Relaxed structures: Pnma CaMnO3(010) on Pm-3m Sr3BiN(100)

2 cells of CaMnO3(010) on 2 of Sr3BiN(100), with [001] along [001]; the film is strained by −0.7% and −1.4% in the plane and +0.8% along its normal. The learned potential PET-MAD placed the film on the substrate, for up to three pairs of terminations. DFT then relaxed up to 6 Å on each side of the interface, with the rest of the substrate held and the rest of the film rigid, and the same atoms of each slab alone.

The interface (10 Bi, 24 Ca, 24 Mn, 10 N, 72 O and 30 Sr atoms), relaxed in r2SCAN+rVV10:
170
Lattice="0 5.2091 0 -10.4183 0 0 0 0 64" pbc="T T F"
Sr -3.163 0.001 7.404
N -2.515 2.593 7.494
Sr -0.294 2.605 7.524
Bi -10.411 5.207 9.85
Sr -2.956 2.603 9.93
Sr -7.599 2.603 10.015
Bi -5.247 5.207 10.175
Sr -0.031 2.604 12.435
Sr -7.842 0 12.542
Sr -2.582 0 12.534
N -7.813 2.603 12.47
N -2.599 2.602 12.604
Sr -5.191 2.604 12.665
Bi -5.209 0 15.153
Bi 0 0 15.153
Sr -7.814 2.605 15.153
Sr -2.605 2.605 15.153
Sr -7.814 0 17.757
Sr -2.605 0 17.757
N -7.814 2.605 17.757
Sr -5.209 2.605 17.757
N -2.605 2.605 17.757
Sr 0 2.605 17.757
Bi -5.209 0 20.362
Bi 0 0 20.362
Sr -7.814 2.605 20.362
Sr -2.605 2.605 20.362
Sr -7.814 0 22.966
Sr -2.605 0 22.966
N -7.814 2.605 22.966
Sr -5.209 2.605 22.966
N -2.605 2.605 22.966
Sr 0 2.605 22.966
Bi -5.209 0 25.571
Bi 0 0 25.571
Sr -7.814 2.605 25.571
Sr -2.605 2.605 25.571
Sr -10.386 2.616 28.133
Sr -7.766 0.01 28.2
Sr -2.599 0.013 28.225
N -7.794 2.615 28.178
Sr -5.194 2.621 28.292
N -2.572 2.617 28.265
Bi -10.368 0.016 30.572
Bi -5.204 0.026 30.721
Sr -7.934 2.614 30.788
Sr -2.398 2.628 30.779
Sr -8.139 0.029 33.436
N -7.876 2.61 33.447
Sr -5.228 2.609 33.768
O -5.859 5.08 34.236
Mn -8.08 2.635 35.11
O -3.75 3.965 35.254
O -1.016 3.659 35.478
O -8.766 4.193 35.505
Mn -4.909 0.011 35.688
O -9.162 1.392 35.708
O -4.013 1.516 35.73
O -6.537 2.269 35.738
Mn -0.06 5.185 35.774
Mn -2.464 2.664 35.879
O -1.425 1.172 36.098
O -5.336 5.038 37.478
Ca -7.817 0.087 37.624
Ca -10.25 2.589 37.608
Ca -5.219 2.658 37.693
O -2.78 3.016 37.69
O -10.398 4.902 37.742
Ca -2.466 0.081 37.816
O -7.944 2.995 37.792
O -1.157 1.594 39.245
O -8.963 1.146 39.298
O -3.776 1.163 39.294
O -6.361 1.576 39.291
Mn -7.901 2.696 39.537
Mn -5.297 0.097 39.577
Mn -0.036 0.059 39.558
Mn -2.667 2.675 39.561
O -4.211 3.767 39.749
O -6.781 4.221 39.762
O -1.6 4.201 39.789
O -9.393 3.773 39.877
Ca -8.066 0.031 41.417
Ca -2.857 0.031 41.417
O -5.239 0.42 41.418
O -0.03 0.42 41.418
O -7.834 2.332 41.418
O -2.625 2.332 41.418
Ca -5.452 2.706 41.419
Ca -0.243 2.706 41.419
O -9.387 3.796 43.019
O -4.178 3.796 43.019
O -6.77 4.178 43.021
O -1.561 4.178 43.021
Mn -5.287 0.088 43.285
Mn -0.078 0.088 43.285
Mn -7.893 2.692 43.285
Mn -2.683 2.692 43.285
O -9.014 1.205 43.549
O -3.805 1.205 43.549
O -6.397 1.589 43.552
O -1.188 1.589 43.552
Ca -7.717 0.143 45.152
Ca -2.508 0.143 45.152
Ca -10.334 2.681 45.152
Ca -5.125 2.681 45.152
O -7.95 3.051 45.152
O -2.741 3.051 45.152
O -5.337 4.965 45.152
O -0.128 4.965 45.152
O -9.014 1.206 46.755
O -3.805 1.206 46.755
O -6.398 1.587 46.752
O -1.189 1.587 46.752
Mn -5.287 0.088 47.019
Mn -0.078 0.088 47.019
Mn -7.892 2.691 47.02
Mn -2.683 2.691 47.02
O -9.386 3.797 47.286
O -4.177 3.797 47.286
O -6.769 4.178 47.283
O -1.56 4.178 47.283
Ca -8.066 0.031 48.886
Ca -2.857 0.031 48.886
O -5.239 0.42 48.886
O -0.03 0.42 48.886
O -7.834 2.332 48.887
O -2.625 2.332 48.887
Ca -5.452 2.706 48.887
Ca -0.243 2.706 48.887
O -9.387 3.796 50.487
O -4.178 3.796 50.487
O -6.77 4.178 50.49
O -1.561 4.178 50.49
Mn -5.287 0.088 50.753
Mn -0.078 0.088 50.753
Mn -7.893 2.692 50.753
Mn -2.683 2.692 50.753
O -9.014 1.205 51.017
O -3.805 1.205 51.017
O -6.397 1.589 51.02
O -1.188 1.589 51.02
Ca -7.722 0.119 52.618
Ca -2.513 0.119 52.618
Ca -10.328 2.669 52.619
Ca -5.119 2.669 52.619
O -7.947 3.016 52.627
O -2.737 3.016 52.627
O -5.34 4.977 52.627
O -0.13 4.977 52.627
O -8.973 1.17 54.284
O -3.764 1.17 54.284
O -6.369 1.613 54.284
O -1.16 1.613 54.284
Mn -5.291 0.083 54.533
Mn -0.082 0.083 54.533
Mn -7.896 2.702 54.533
Mn -2.686 2.702 54.533
O -9.414 3.775 54.707
O -4.205 3.775 54.707
O -6.81 4.22 54.705
O -1.601 4.22 54.705
Ca -8.05 0.143 56.25
Ca -2.841 0.143 56.25
Ca -5.446 2.641 56.25
Ca -0.237 2.641 56.25
O -5.246 0.302 56.395
O -0.037 0.302 56.395
O -7.848 2.482 56.396
O -2.639 2.482 56.396

The strained slab of Pnma CaMnO3(010) alone (24 Ca, 24 Mn and 72 O atoms), relaxed in r2SCAN+rVV10:
120
Lattice="0 5.2091 0 -10.4183 0 0 0 0 34.56" pbc="T T F"
O -9.28 3.859 6.94
O -4.072 3.858 6.94
O -6.678 4.236 6.94
O -1.468 4.236 6.941
Mn -10.341 0.065 7.284
Mn -5.131 0.065 7.284
Mn -7.736 2.819 7.284
Mn -2.527 2.819 7.284
O -8.969 1.291 7.394
O -3.76 1.291 7.394
O -6.365 1.592 7.394
O -1.155 1.592 7.394
Ca -7.628 0.216 8.915
Ca -2.419 0.216 8.915
Ca -10.232 2.668 8.914
Ca -5.023 2.667 8.914
O -7.846 3.119 9.047
O -2.637 3.119 9.047
O -5.239 4.974 9.048
O -0.03 4.974 9.048
O -8.88 1.222 10.621
O -3.67 1.222 10.621
O -6.274 1.662 10.617
O -1.065 1.662 10.617
Mn -10.404 0.143 10.904
Mn -5.195 0.143 10.905
Mn -7.797 2.741 10.905
Mn -2.588 2.741 10.905
O -9.306 3.835 11.164
O -4.097 3.835 11.164
O -6.703 4.261 11.16
O -1.494 4.261 11.16
Ca -7.984 0.099 12.738
Ca -2.775 0.099 12.738
O -10.366 0.488 12.739
O -5.157 0.488 12.739
O -7.752 2.399 12.739
O -2.542 2.399 12.739
Ca -5.369 2.773 12.74
Ca -0.16 2.773 12.74
O -9.305 3.863 14.34
O -4.096 3.863 14.34
O -6.688 4.246 14.342
O -1.479 4.246 14.342
Mn -10.414 0.156 14.606
Mn -5.204 0.156 14.606
Mn -7.81 2.759 14.606
Mn -2.601 2.759 14.606
O -8.931 1.273 14.87
O -3.722 1.273 14.87
O -6.315 1.656 14.873
O -1.105 1.656 14.873
Ca -7.635 0.211 16.473
Ca -2.425 0.211 16.473
Ca -10.251 2.748 16.474
Ca -5.042 2.748 16.474
O -7.868 3.118 16.473
O -2.659 3.118 16.473
O -5.255 5.033 16.473
O -0.046 5.033 16.473
O -8.932 1.273 18.076
O -3.723 1.273 18.076
O -6.315 1.655 18.073
O -1.106 1.655 18.073
Mn -10.414 0.156 18.34
Mn -5.205 0.156 18.34
Mn -7.81 2.759 18.341
Mn -2.601 2.759 18.341
O -9.303 3.864 18.607
O -4.094 3.864 18.607
O -6.687 4.245 18.604
O -1.478 4.245 18.604
Ca -7.984 0.099 20.207
Ca -2.775 0.099 20.207
O -10.366 0.488 20.208
O -5.157 0.488 20.208
O -7.752 2.399 20.208
O -2.542 2.399 20.208
Ca -5.369 2.773 20.208
Ca -0.16 2.773 20.208
O -9.305 3.863 21.808
O -4.096 3.863 21.808
O -6.688 4.246 21.811
O -1.479 4.246 21.811
Mn -10.414 0.156 22.075
Mn -5.204 0.156 22.075
Mn -7.81 2.759 22.074
Mn -2.601 2.759 22.074
O -8.931 1.273 22.338
O -3.722 1.273 22.338
O -6.315 1.656 22.342
O -1.105 1.656 22.342
Ca -7.64 0.186 23.94
Ca -2.43 0.186 23.94
Ca -10.245 2.737 23.941
Ca -5.036 2.737 23.941
O -7.864 3.083 23.948
O -2.655 3.083 23.948
O -5.257 5.044 23.948
O -0.048 5.044 23.948
O -8.89 1.237 25.605
O -3.681 1.237 25.605
O -6.286 1.681 25.605
O -1.077 1.681 25.605
Mn -5.208 0.15 25.854
Mn 0.001 0.15 25.854
Mn -7.813 2.769 25.854
Mn -2.604 2.769 25.854
O -9.331 3.842 26.028
O -4.122 3.842 26.028
O -6.728 4.287 26.027
O -1.519 4.287 26.027
Ca -7.968 0.21 27.571
Ca -2.759 0.21 27.571
Ca -5.363 2.709 27.572
Ca -0.154 2.709 27.572
O -10.373 0.369 27.716
O -5.164 0.369 27.716
O -7.766 2.55 27.717
O -2.557 2.55 27.717

The interface (10 Bi, 24 Ca, 24 Mn, 10 N, 72 O and 30 Sr atoms), relaxed in r2SCAN+rVV10:
170
Lattice="0 5.2091 0 -10.4183 0 0 0 0 64" pbc="T T F"
Sr -3.163 0.001 7.433
N -2.515 2.593 7.522
Sr -0.294 2.605 7.553
Bi -10.411 5.207 9.879
Sr -7.599 2.603 10.043
Sr -2.956 2.603 9.959
Bi -5.247 5.207 10.204
N -7.813 2.603 12.498
Sr -0.031 2.604 12.464
Sr -7.842 0 12.571
Sr -2.582 0 12.563
N -2.599 2.602 12.633
Sr -5.191 2.604 12.694
Bi -5.209 0 15.181
Bi 0 0 15.181
Sr -7.814 2.605 15.181
Sr -2.605 2.605 15.181
Sr -7.814 0 17.786
Sr -2.605 0 17.786
N -7.814 2.605 17.786
Sr -5.209 2.605 17.786
N -2.605 2.605 17.786
Sr 0 2.605 17.786
Bi -5.209 0 20.391
Bi 0 0 20.391
Sr -7.814 2.605 20.391
Sr -2.605 2.605 20.391
Sr -7.814 0 22.995
Sr -2.605 0 22.995
N -7.814 2.605 22.995
Sr -5.209 2.605 22.995
N -2.605 2.605 22.995
Sr 0 2.605 22.995
Bi -5.209 0 25.6
Bi 0 0 25.6
Sr -7.814 2.605 25.6
Sr -2.605 2.605 25.6
Sr -10.403 2.598 28.102
N -7.805 2.598 28.161
Sr -7.796 5.203 28.231
Sr -2.626 5.204 28.212
Sr -5.238 2.599 28.345
N -2.6 2.599 28.264
Bi -0.05 5.199 30.572
Sr -2.387 2.597 30.732
Sr -8.149 2.587 30.843
Bi -5.175 0.003 30.875
Sr -5.397 2.64 33.23
N -7.679 2.549 33.276
Sr -8.185 5.193 33.253
O -5.114 2.889 35.61
O -7.936 5.087 35.615
Ca -8.162 2.673 35.669
O -0.186 2.922 35.705
O -2.715 5.143 35.723
Ca -5.368 0.042 35.947
Ca -0.353 0.062 35.913
Ca -2.74 2.792 35.949
O -6.824 1.621 37.24
O -9.448 1.177 37.336
O -4.236 1.186 37.443
O -1.618 1.603 37.442
Mn -7.928 0.104 37.508
Mn -5.318 2.69 37.548
Mn -2.726 0.115 37.598
Mn -0.098 2.703 37.556
O -9.004 3.792 37.745
O -6.383 4.236 37.716
O -3.801 3.785 37.799
O -1.209 4.217 37.802
O -7.947 0.418 39.418
O -5.418 2.39 39.429
Ca -7.776 2.735 39.44
Ca -10.345 0.072 39.466
Ca -5.168 0.071 39.477
O -2.772 0.421 39.477
O -0.124 2.387 39.461
Ca -2.526 2.731 39.484
O -9.04 3.811 41.036
O -3.831 3.811 41.036
O -6.448 4.194 41.038
O -1.239 4.194 41.038
Mn -7.932 0.104 41.302
Mn -2.722 0.104 41.302
Mn -5.326 2.707 41.302
Mn -0.117 2.707 41.302
O -9.414 1.221 41.566
O -4.205 1.221 41.566
O -6.821 1.605 41.569
O -1.612 1.605 41.569
Ca -5.502 0.159 43.169
Ca -0.292 0.159 43.169
Ca -8.094 2.696 43.169
Ca -2.885 2.696 43.169
O -5.268 3.067 43.169
O -0.059 3.067 43.169
O -7.881 4.981 43.169
O -2.672 4.981 43.169
O -9.413 1.222 44.772
O -4.204 1.222 44.772
O -6.821 1.603 44.769
O -1.611 1.603 44.769
Mn -7.931 0.104 45.036
Mn -2.722 0.104 45.036
Mn -5.326 2.707 45.037
Mn -0.117 2.707 45.037
O -9.042 3.812 45.303
O -3.832 3.812 45.303
O -6.449 4.194 45.3
O -1.24 4.194 45.3
Ca -10.361 0.047 46.903
Ca -5.152 0.047 46.903
O -7.979 0.436 46.904
O -2.77 0.436 46.904
O -5.385 2.348 46.904
O -0.175 2.348 46.904
Ca -7.767 2.721 46.904
Ca -2.558 2.721 46.904
O -9.04 3.811 48.504
O -3.831 3.811 48.504
O -6.448 4.194 48.507
O -1.239 4.194 48.507
Mn -7.932 0.104 48.77
Mn -2.722 0.104 48.77
Mn -5.326 2.707 48.77
Mn -0.117 2.707 48.77
O -9.414 1.221 49.034
O -4.205 1.221 49.034
O -6.821 1.605 49.038
O -1.612 1.605 49.038
Ca -5.502 0.159 50.638
Ca -0.292 0.159 50.638
Ca -8.094 2.696 50.638
Ca -2.885 2.696 50.638
O -5.268 3.067 50.638
O -0.059 3.067 50.638
O -7.881 4.981 50.638
O -2.672 4.981 50.638
O -9.428 1.222 52.256
O -4.219 1.222 52.256
O -6.822 1.617 52.254
O -1.613 1.617 52.254
Mn -7.937 0.118 52.507
Mn -2.728 0.118 52.507
Mn -5.33 2.724 52.506
Mn -0.12 2.724 52.506
O -9.04 3.825 52.779
O -3.831 3.825 52.779
O -6.436 4.225 52.775
O -1.227 4.225 52.775
O -7.984 0.451 54.381
O -2.775 0.451 54.381
O -5.38 2.391 54.38
O -0.171 2.391 54.38
Ca -10.393 0.059 54.469
Ca -5.184 0.059 54.469
Ca -7.786 2.785 54.471
Ca -2.577 2.785 54.471
O -9.107 3.855 56.088
O -3.898 3.855 56.088
O -6.506 4.195 56.086
O -1.296 4.195 56.086
Mn -7.902 0.192 56.212
Mn -2.693 0.192 56.212
Mn -5.296 2.651 56.212
Mn -0.087 2.651 56.212
O -9.441 1.167 56.534
O -4.231 1.167 56.534
O -6.835 1.675 56.533
O -1.626 1.675 56.533

The strained slab of Pnma CaMnO3(010) alone (24 Ca, 24 Mn and 72 O atoms), relaxed in r2SCAN+rVV10:
120
Lattice="0 5.2091 0 -10.4183 0 0 0 0 34.56" pbc="T T F"
O -5.285 2.91 6.858
O -0.076 2.911 6.858
O -7.89 5.102 6.858
O -2.682 5.102 6.858
Ca -5.48 0.044 7.048
Ca -0.271 0.044 7.048
Ca -8.085 2.76 7.048
Ca -2.876 2.76 7.048
O -9.463 1.167 8.545
O -4.254 1.167 8.545
O -6.858 1.636 8.543
O -1.649 1.636 8.542
Mn -7.929 0.107 8.722
Mn -2.72 0.107 8.722
Mn -5.325 2.696 8.722
Mn -0.116 2.696 8.722
O -8.995 3.772 8.946
O -3.786 3.772 8.946
O -6.39 4.24 8.946
O -1.181 4.24 8.945
O -7.972 0.414 10.63
O -2.762 0.414 10.63
O -5.369 2.387 10.63
O -0.16 2.387 10.63
Ca -7.751 2.729 10.65
Ca -2.542 2.729 10.65
Ca -10.357 0.071 10.651
Ca -5.147 0.071 10.651
O -9.038 3.809 12.221
O -3.829 3.809 12.221
O -6.446 4.192 12.223
O -1.237 4.192 12.223
Mn -7.93 0.102 12.487
Mn -2.72 0.102 12.487
Mn -5.324 2.705 12.487
Mn -0.115 2.705 12.487
O -9.412 1.219 12.751
O -4.202 1.219 12.751
O -6.819 1.602 12.754
O -1.61 1.602 12.754
Ca -5.5 0.157 14.354
Ca -0.29 0.157 14.354
Ca -8.092 2.694 14.354
Ca -2.883 2.694 14.354
O -5.266 3.064 14.354
O -0.057 3.064 14.354
O -7.879 4.979 14.354
O -2.67 4.979 14.354
O -9.411 1.219 15.957
O -4.202 1.219 15.957
O -6.819 1.601 15.954
O -1.609 1.601 15.954
Mn -7.929 0.102 16.221
Mn -2.72 0.102 16.221
Mn -5.324 2.705 16.222
Mn -0.115 2.705 16.222
O -9.04 3.81 16.488
O -3.83 3.81 16.488
O -6.447 4.191 16.485
O -1.238 4.191 16.485
Ca -10.359 0.045 18.088
Ca -5.15 0.045 18.088
O -7.978 0.434 18.088
O -2.768 0.434 18.088
O -5.383 2.345 18.089
O -0.173 2.345 18.089
Ca -7.765 2.719 18.089
Ca -2.556 2.719 18.089
O -9.038 3.809 19.689
O -3.829 3.809 19.689
O -6.446 4.192 19.692
O -1.237 4.192 19.692
Mn -7.93 0.102 19.956
Mn -2.72 0.102 19.956
Mn -5.324 2.705 19.955
Mn -0.115 2.705 19.955
O -9.412 1.219 20.219
O -4.202 1.219 20.219
O -6.819 1.602 20.223
O -1.61 1.602 20.223
Ca -5.5 0.157 21.823
Ca -0.29 0.157 21.823
Ca -8.092 2.694 21.823
Ca -2.883 2.694 21.823
O -5.266 3.064 21.823
O -0.057 3.064 21.823
O -7.879 4.979 21.823
O -2.67 4.979 21.823
O -9.426 1.219 23.441
O -4.217 1.219 23.441
O -6.82 1.614 23.439
O -1.611 1.614 23.439
Mn -7.935 0.115 23.692
Mn -2.726 0.115 23.692
Mn -5.328 2.721 23.691
Mn -0.118 2.721 23.691
O -9.038 3.822 23.963
O -3.829 3.822 23.963
O -6.434 4.223 23.96
O -1.225 4.223 23.96
O -7.982 0.448 25.566
O -2.772 0.448 25.566
O -5.378 2.388 25.565
O -0.169 2.388 25.565
Ca -10.391 0.056 25.654
Ca -5.182 0.056 25.654
Ca -7.784 2.782 25.656
Ca -2.575 2.782 25.656
O -9.105 3.853 27.273
O -3.896 3.853 27.273
O -6.503 4.192 27.271
O -1.294 4.192 27.271
Mn -7.9 0.19 27.398
Mn -2.691 0.19 27.398
Mn -5.294 2.648 27.396
Mn -0.085 2.648 27.396
O -9.439 1.164 27.719
O -4.229 1.164 27.719
O -6.833 1.673 27.718
O -1.623 1.673 27.718
